Relaxed structures: I4/mmm Pr2O2Te(102) on P-4m2 Ga2AsP(001) [zincblende (100)]

2 cells of Pr2O2Te(102) on 8 of Ga2AsP(001), with [010] along [010]; the film is strained by +2.1% and −4.1% in the plane and +0.6% along its normal. The learned potential PET-MAD placed the film on the substrate, for up to three pairs of terminations. DFT then relaxed up to 6 Å on each side of the interface, with the rest of the substrate held and the rest of the film rigid, and the same atoms of each slab alone.

The interface (32 As, 64 Ga, 44 O, 32 P, 44 Pr and 22 Te atoms), relaxed in r2SCAN+rVV10:
238
Lattice="0 7.8245 0 -15.6489 0 0 0 0 53.76" pbc="T T F"
Ga -13.693 0.003 6.669
Ga -5.868 0.003 6.669
Ga -9.781 3.915 6.669
Ga -1.956 3.915 6.669
As -11.417 0.006 6.782
As -8.146 0.004 6.788
As -3.592 0.006 6.782
As -0.322 0.004 6.788
As -15.329 3.918 6.782
As -12.058 3.916 6.788
As -7.504 3.918 6.782
As -4.234 3.916 6.788
Ga -11.736 1.96 8.313
Ga -7.826 1.961 8.31
Ga -3.911 1.96 8.313
Ga -0.001 1.961 8.31
Ga -11.738 5.873 8.31
Ga -7.823 5.872 8.313
Ga -3.913 5.873 8.31
Ga 0.001 5.872 8.313
P -13.694 1.95 9.687
P -5.869 1.95 9.687
P -9.778 1.963 9.687
P -1.954 1.963 9.687
P -13.69 5.875 9.687
P -9.781 5.862 9.687
P -5.866 5.875 9.687
P -1.957 5.862 9.687
Ga -13.693 0 11.018
Ga -9.781 0 11.018
Ga -5.868 0 11.018
Ga -1.956 0 11.018
Ga -13.693 3.912 11.018
Ga -9.781 3.912 11.018
Ga -5.868 3.912 11.018
Ga -1.956 3.912 11.018
As -11.737 0 12.457
As -7.824 0 12.457
As -3.912 0 12.457
As 0 0 12.457
As -11.737 3.912 12.457
As -7.824 3.912 12.457
As -3.912 3.912 12.457
As 0 3.912 12.457
Ga -11.737 1.956 13.896
Ga -7.824 1.956 13.896
Ga -3.912 1.956 13.896
Ga 0 1.956 13.896
Ga -11.737 5.868 13.896
Ga -7.824 5.868 13.896
Ga -3.912 5.868 13.896
Ga 0 5.868 13.896
P -13.693 1.956 15.238
P -9.781 1.956 15.238
P -5.868 1.956 15.238
P -1.956 1.956 15.238
P -13.693 5.868 15.238
P -9.781 5.868 15.238
P -5.868 5.868 15.238
P -1.956 5.868 15.238
Ga -13.693 0 16.579
Ga -9.781 0 16.579
Ga -5.868 0 16.579
Ga -1.956 0 16.579
Ga -13.693 3.912 16.579
Ga -9.781 3.912 16.579
Ga -5.868 3.912 16.579
Ga -1.956 3.912 16.579
As -11.737 0 18.018
As -7.824 0 18.018
As -3.912 0 18.018
As 0 0 18.018
As -11.737 3.912 18.018
As -7.824 3.912 18.018
As -3.912 3.912 18.018
As 0 3.912 18.018
Ga -11.737 1.956 19.457
Ga -7.824 1.956 19.457
Ga -3.912 1.956 19.457
Ga 0 1.956 19.457
Ga -11.737 5.868 19.457
Ga -7.824 5.868 19.457
Ga -3.912 5.868 19.457
Ga 0 5.868 19.457
P -13.693 1.956 20.799
P -9.781 1.956 20.799
P -5.868 1.956 20.799
P -1.956 1.956 20.799
P -13.693 5.868 20.799
P -9.781 5.868 20.799
P -5.868 5.868 20.799
P -1.956 5.868 20.799
Ga -13.679 0 22.146
Ga -5.911 0 22.134
Ga -1.956 0 22.144
Ga -13.656 3.912 22.128
Ga -5.898 3.912 22.127
Ga -1.968 3.912 22.133
Ga -9.788 0 22.163
Ga -9.789 3.912 22.161
As -3.957 0 23.518
As -15.617 3.911 23.518
As -3.949 3.912 23.52
As -7.849 0 23.634
As -11.734 3.912 23.628
As -7.836 3.912 23.612
As -15.629 7.823 23.562
As -11.733 7.823 23.632
Ga -3.982 1.953 24.934
Ga -3.982 5.871 24.934
Ga -15.54 1.99 24.976
Ga -15.54 5.831 24.977
Ga -11.778 1.964 25.111
Ga -7.792 1.979 25.093
Ga -7.792 5.845 25.093
Ga -11.778 5.858 25.112
P -1.958 2.148 26.171
P -1.958 5.676 26.171
P -13.723 1.753 26.49
P -5.858 1.762 26.462
P -13.723 6.065 26.492
P -5.858 6.062 26.461
Ga -9.794 0 26.615
P -9.79 2.194 26.57
P -9.789 5.63 26.57
Ga -1.555 0 26.788
Ga -13.495 3.908 27.18
Ga -5.816 3.912 27.242
Pr -3.559 1.958 28.637
Pr -3.56 5.867 28.637
O -12.577 3.906 28.85
O -4.823 3.912 28.855
O -4.43 0.001 29.162
O -12.453 7.817 29.203
Te -0.721 0 29.309
Te -0.72 3.913 29.344
Pr -13.535 1.888 29.753
Pr -13.536 5.923 29.755
Pr -10.303 3.904 30.206
Pr -10.372 7.816 30.286
O -11.451 2.014 30.821
O -11.452 5.793 30.822
Te -7.616 1.945 30.897
O -3.688 2.041 30.917
O -3.689 5.785 30.917
Te -7.617 5.866 30.896
Pr -4.767 0.001 31.463
Pr -4.846 3.913 31.57
Pr -1.566 1.991 32.011
Pr -1.567 5.84 32.011
Te -14.294 7.813 32.547
O -2.655 0.003 32.614
Te -14.224 3.899 32.642
O -10.345 3.902 32.551
O -10.411 7.814 32.581
O -2.686 3.915 32.681
Pr -11.421 1.972 33.255
Pr -11.421 5.833 33.256
Pr -8.255 3.903 33.7
Pr -8.26 7.815 33.699
O -1.46 1.953 34.348
O -1.46 5.865 34.348
O -9.346 1.942 34.378
Te -5.406 1.95 34.361
O -9.346 5.854 34.378
Te -5.406 5.862 34.361
Pr -2.539 0.029 35.001
Pr -2.539 3.941 35.001
Pr -14.981 1.918 35.456
Pr -14.981 5.83 35.456
Te -12.122 3.906 36.098
O -8.175 3.909 36.084
O -0.413 3.898 36.115
Te -12.122 7.818 36.098
O -8.175 7.822 36.084
O -0.413 7.811 36.115
Pr -9.254 1.985 36.738
Pr -9.254 5.897 36.738
Pr -6.048 3.874 37.193
Pr -6.048 7.786 37.193
Te -3.188 1.95 37.835
O -14.891 1.953 37.821
O -14.891 5.865 37.821
Te -3.188 5.862 37.835
O -7.128 1.942 37.852
O -7.128 5.854 37.852
Pr -0.321 0.029 38.474
Pr -0.321 3.941 38.474
Pr -12.764 1.918 38.929
Pr -12.764 5.83 38.929
O -13.844 3.898 39.588
Te -9.904 3.906 39.571
O -5.958 3.909 39.557
O -13.844 7.811 39.588
Te -9.904 7.818 39.571
O -5.958 7.822 39.557
Pr -7.037 1.985 40.211
Pr -7.037 5.897 40.211
Pr -3.83 3.874 40.666
Pr -3.83 7.786 40.666
O -4.911 1.942 41.325
Te -0.971 1.95 41.308
O -12.673 1.953 41.294
O -12.673 5.865 41.294
O -4.911 5.854 41.325
Te -0.971 5.862 41.308
Pr -13.788 3.906 41.976
Pr -13.788 7.818 41.976
Pr -10.57 1.951 42.354
Pr -10.57 5.863 42.354
O -11.634 3.906 43.058
Te -7.734 3.905 43.083
O -3.748 3.894 43.064
O -11.634 7.819 43.058
Te -7.734 7.818 43.083
O -3.748 7.806 43.064
Pr -4.883 1.94 43.687
Pr -4.883 5.853 43.687
Pr -1.616 3.899 44.262
Pr -1.616 7.811 44.262
Te -14.432 1.949 44.817
O -10.56 1.949 44.768
O -2.75 1.94 44.839
Te -14.432 5.861 44.817
O -10.56 5.861 44.768
O -2.75 5.853 44.839
Pr -11.647 3.908 45.368
Pr -11.647 7.82 45.368
Pr -8.498 1.952 45.925
Pr -8.498 5.865 45.925
O -9.538 3.906 46.513
O -9.538 7.818 46.513
Te -5.644 3.902 46.575
Te -5.644 7.815 46.575
O -1.941 3.896 46.702
O -1.941 7.808 46.702
Pr -2.979 1.944 47.072
Pr -2.979 5.857 47.072

The strained slab of I4/mmm Pr2O2Te(102) alone (44 O, 44 Pr and 22 Te atoms), relaxed in r2SCAN+rVV10:
110
Lattice="0 7.8245 0 -15.6489 0 0 0 0 32" pbc="T T F"
Pr -3.4 1.955 6.812
Pr -3.4 5.867 6.812
O -4.487 -0.001 7.124
O -4.487 3.912 7.124
O -12.518 3.901 7.309
Te -0.769 3.911 7.33
O -12.518 7.813 7.309
Te -0.769 7.824 7.33
Pr -13.563 1.945 7.943
Pr -13.563 5.857 7.943
Pr -10.461 3.9 8.53
Pr -10.461 7.813 8.53
O -3.68 1.956 9.02
O -3.68 5.868 9.02
O -11.543 1.944 9.113
Te -7.697 1.947 9.05
O -11.543 5.856 9.113
Te -7.697 5.859 9.05
Pr -4.823 -0.001 9.537
Pr -4.823 3.912 9.537
Pr -1.583 1.958 10.174
Pr -1.583 5.87 10.174
O -2.716 0.001 10.786
Te -14.344 3.898 10.77
O -10.461 3.9 10.819
O -2.716 3.913 10.786
Te -14.344 7.81 10.77
O -10.461 7.812 10.819
Pr -11.504 1.943 11.504
Pr -11.504 5.856 11.504
Pr -8.302 3.9 11.87
Pr -8.302 7.812 11.87
O -9.403 1.939 12.545
Te -5.463 1.947 12.528
O -1.516 1.95 12.514
O -9.403 5.851 12.545
Te -5.463 5.859 12.528
O -1.516 5.863 12.514
Pr -2.595 0.026 13.168
Pr -2.595 3.938 13.168
Pr -15.038 1.915 13.622
Pr -15.038 5.827 13.622
Te -12.178 3.903 14.264
O -8.232 3.906 14.251
O -0.469 3.895 14.281
Te -12.178 7.815 14.264
O -8.232 7.819 14.251
O -0.469 7.808 14.281
Pr -9.311 1.982 14.904
Pr -9.311 5.894 14.904
Pr -6.104 3.871 15.359
Pr -6.104 7.783 15.359
O -7.185 1.939 16.018
Te -3.245 1.947 16.001
O -14.947 1.95 15.987
O -14.947 5.863 15.987
O -7.185 5.851 16.018
Te -3.245 5.859 16.001
Pr -0.377 0.026 16.641
Pr -0.377 3.938 16.641
Pr -12.82 1.915 17.096
Pr -12.82 5.827 17.096
Te -9.96 3.903 17.738
O -6.014 3.906 17.724
Te -9.96 7.815 17.738
O -6.014 7.819 17.724
O -13.9 3.895 17.755
O -13.9 7.808 17.755
Pr -7.093 1.982 18.378
Pr -7.093 5.894 18.378
Pr -3.886 3.871 18.832
Pr -3.886 7.783 18.832
O -4.967 1.939 19.491
Te -1.027 1.947 19.474
O -12.729 1.95 19.461
O -12.729 5.863 19.461
O -4.967 5.851 19.491
Te -1.027 5.859 19.474
Pr -13.844 3.903 20.143
Pr -13.844 7.816 20.143
Pr -10.627 1.948 20.52
Pr -10.627 5.861 20.52
O -11.691 3.904 21.225
Te -7.791 3.903 21.25
O -3.804 3.891 21.23
O -11.691 7.816 21.225
Te -7.791 7.815 21.25
O -3.804 7.803 21.23
Pr -4.939 1.938 21.854
Pr -4.939 5.85 21.854
Pr -1.672 3.896 22.429
Pr -1.672 7.808 22.429
O -10.616 1.946 22.934
O -10.616 5.858 22.934
Te -14.488 1.946 22.983
O -2.806 1.938 23.005
O -2.806 5.85 23.005
Te -14.488 5.858 22.983
Pr -11.703 3.905 23.535
Pr -11.703 7.817 23.535
Pr -8.554 1.95 24.091
Pr -8.554 5.862 24.091
O -9.595 3.903 24.68
Te -5.7 3.9 24.742
O -9.595 7.815 24.68
Te -5.7 7.812 24.742
O -1.998 3.893 24.868
O -1.998 7.805 24.868
Pr -3.035 1.942 25.239
Pr -3.035 5.854 25.239

The interface (32 As, 64 Ga, 44 O, 32 P, 44 Pr and 22 Te atoms), relaxed in r2SCAN+rVV10:
238
Lattice="0 7.8245 0 -15.6489 0 0 0 0 53.76" pbc="T T F"
Ga -11.739 1.956 6.632
Ga -3.915 1.956 6.632
Ga -7.827 5.868 6.632
Ga -0.003 5.868 6.632
P -13.921 1.96 6.748
P -9.558 1.958 6.746
P -6.097 1.96 6.748
P -1.734 1.958 6.746
P -13.47 5.87 6.746
P -10.009 5.872 6.748
P -5.646 5.87 6.746
P -2.185 5.872 6.748
Ga -13.694 0.002 8.175
Ga -9.785 0.001 8.177
Ga -5.87 0.002 8.175
Ga -1.961 0.001 8.177
Ga -13.697 3.914 8.177
Ga -9.782 3.914 8.175
Ga -5.873 3.914 8.177
Ga -1.958 3.914 8.175
As -7.828 0.003 9.637
As -0.003 0.003 9.637
As -11.74 3.915 9.637
As -7.827 3.91 9.639
As -3.916 3.915 9.637
As -0.002 3.91 9.639
As -11.739 7.822 9.639
As -3.914 7.822 9.639
Ga -11.737 1.956 11.062
Ga -7.824 1.956 11.062
Ga -3.912 1.956 11.062
Ga 0 1.956 11.062
Ga -11.737 5.868 11.062
Ga -7.824 5.868 11.062
Ga -3.912 5.868 11.062
Ga 0 5.868 11.062
P -13.693 1.956 12.404
P -9.781 1.956 12.404
P -5.868 1.956 12.404
P -1.956 1.956 12.404
P -13.693 5.868 12.404
P -9.781 5.868 12.404
P -5.868 5.868 12.404
P -1.956 5.868 12.404
Ga -13.693 0 13.745
Ga -9.781 0 13.745
Ga -5.868 0 13.745
Ga -1.956 0 13.745
Ga -13.693 3.912 13.745
Ga -9.781 3.912 13.745
Ga -5.868 3.912 13.745
Ga -1.956 3.912 13.745
As -11.737 0 15.184
As -7.824 0 15.184
As -3.912 0 15.184
As 0 0 15.184
As -11.737 3.912 15.184
As -7.824 3.912 15.184
As -3.912 3.912 15.184
As 0 3.912 15.184
Ga -11.737 1.956 16.623
Ga -7.824 1.956 16.623
Ga -3.912 1.956 16.623
Ga 0 1.956 16.623
Ga -11.737 5.868 16.623
Ga -7.824 5.868 16.623
Ga -3.912 5.868 16.623
Ga 0 5.868 16.623
P -13.693 1.956 17.965
P -9.781 1.956 17.965
P -5.868 1.956 17.965
P -1.956 1.956 17.965
P -13.693 5.868 17.965
P -9.781 5.868 17.965
P -5.868 5.868 17.965
P -1.956 5.868 17.965
Ga -13.693 0 19.306
Ga -9.781 0 19.306
Ga -5.868 0 19.306
Ga -1.956 0 19.306
Ga -13.693 3.912 19.306
Ga -9.781 3.912 19.306
Ga -5.868 3.912 19.306
Ga -1.956 3.912 19.306
As -11.737 0 20.745
As -7.824 0 20.745
As -3.912 0 20.745
As 0 0 20.745
As -11.737 3.912 20.745
As -7.824 3.912 20.745
As -3.912 3.912 20.745
As 0 3.912 20.745
Ga -11.717 1.956 22.19
Ga -7.835 1.956 22.195
Ga -3.951 1.956 22.187
Ga -0.009 1.956 22.182
Ga -11.698 5.868 22.161
Ga -7.837 5.868 22.205
Ga -3.939 5.868 22.166
Ga -0.02 5.868 22.187
P -13.68 1.955 23.497
P -1.992 1.956 23.483
P -13.647 5.867 23.456
P -5.874 5.868 23.548
P -2.01 5.868 23.483
P -9.764 1.955 23.574
P -5.907 1.956 23.574
P -9.788 5.867 23.569
Ga -2.028 0.003 24.812
Ga -13.577 3.94 24.809
Ga -2.028 3.909 24.812
Ga -13.577 7.793 24.81
Ga -5.845 3.937 24.929
Ga -5.846 7.799 24.93
Ga -9.817 3.92 24.953
Ga -9.817 7.814 24.954
As -15.631 4.223 26.13
As -15.631 7.513 26.13
As -11.768 0.3 26.437
As -3.932 0.302 26.424
As -11.768 3.605 26.435
As -3.931 3.61 26.424
As -7.833 4.26 26.517
As -7.833 7.476 26.518
Ga -7.831 1.956 26.57
Ga -15.232 1.956 26.757
Ga -11.494 5.864 27.152
Ga -3.893 5.868 27.236
Pr -1.627 0.004 28.652
Pr -1.627 3.909 28.652
O -10.671 5.861 28.875
O -2.891 5.868 28.852
O -10.586 1.948 29.245
O -2.526 1.957 29.172
Te -14.48 1.956 29.337
Te -14.477 5.869 29.397
Pr -11.651 0.043 29.792
Pr -11.65 3.855 29.79
Pr -8.409 5.859 30.246
Pr -8.492 1.947 30.31
Te -5.728 3.899 30.921
O -9.564 3.969 30.852
O -1.795 3.995 30.932
O -9.564 7.749 30.853
O -1.796 7.743 30.932
Te -5.728 7.823 30.92
Pr -2.877 1.957 31.473
Pr -2.951 5.869 31.578
Pr -15.328 3.946 32.041
Pr -15.329 7.798 32.041
Te -12.402 1.944 32.583
O -8.52 1.946 32.606
O -0.772 1.959 32.641
O -8.455 5.858 32.584
Te -12.331 5.854 32.672
O -0.801 5.871 32.708
Pr -9.531 3.925 33.287
Pr -9.531 7.79 33.287
Pr -6.369 1.946 33.726
Pr -6.362 5.858 33.729
O -15.219 3.909 34.376
O -7.457 3.898 34.406
Te -3.517 3.905 34.389
O -15.219 7.821 34.376
O -7.457 7.81 34.406
Te -3.517 7.817 34.389
Pr -0.649 1.984 35.029
Pr -0.649 5.897 35.029
Pr -13.092 3.873 35.484
Pr -13.092 7.785 35.484
O -14.172 1.942 36.143
Te -10.232 1.949 36.126
O -6.286 1.952 36.112
O -14.172 5.854 36.143
Te -10.232 5.861 36.126
O -6.286 5.865 36.112
Pr -7.365 0.028 36.766
Pr -7.365 3.941 36.766
Pr -4.158 1.917 37.22
Pr -4.158 5.829 37.22
O -13.001 3.909 37.849
O -13.001 7.821 37.849
O -5.239 3.898 37.879
Te -1.299 3.905 37.862
O -5.239 7.81 37.879
Te -1.299 7.817 37.862
Pr -14.08 1.984 38.502
Pr -14.08 5.897 38.502
Pr -10.874 3.873 38.957
Pr -10.874 7.785 38.957
O -11.954 1.942 39.616
Te -8.014 1.949 39.599
O -4.068 1.952 39.585
O -11.954 5.854 39.616
Te -8.014 5.861 39.599
O -4.068 5.865 39.585
Pr -5.147 0.028 40.239
Pr -5.147 3.941 40.239
Pr -1.94 1.917 40.694
Pr -1.94 5.829 40.694
Te -14.73 3.905 41.336
O -10.784 3.909 41.322
Te -14.73 7.817 41.336
O -10.784 7.821 41.322
O -3.021 3.898 41.353
O -3.021 7.81 41.353
Pr -11.898 1.95 42.004
Pr -11.898 5.862 42.004
Pr -8.681 3.907 42.382
Pr -8.681 7.819 42.382
O -9.745 1.95 43.086
Te -5.845 1.949 43.111
O -1.858 1.937 43.092
O -1.858 5.849 43.092
O -9.745 5.862 43.086
Te -5.845 5.861 43.111
Pr -2.993 3.896 43.715
Pr -2.993 7.808 43.715
Pr -15.375 1.942 44.29
Pr -15.375 5.854 44.29
Te -12.542 3.904 44.845
O -8.67 3.904 44.795
Te -12.542 7.816 44.845
O -8.67 7.816 44.795
O -0.86 3.896 44.867
O -0.86 7.808 44.867
Pr -9.757 1.951 45.396
Pr -9.757 5.863 45.396
Pr -6.608 3.908 45.953
Pr -6.608 7.82 45.953
O -7.649 1.949 46.541
O -7.649 5.861 46.541
Te -3.754 1.946 46.603
Te -3.754 5.858 46.603
O -0.052 1.939 46.73
O -0.052 5.851 46.73
Pr -1.089 3.9 47.1
Pr -1.089 7.812 47.1
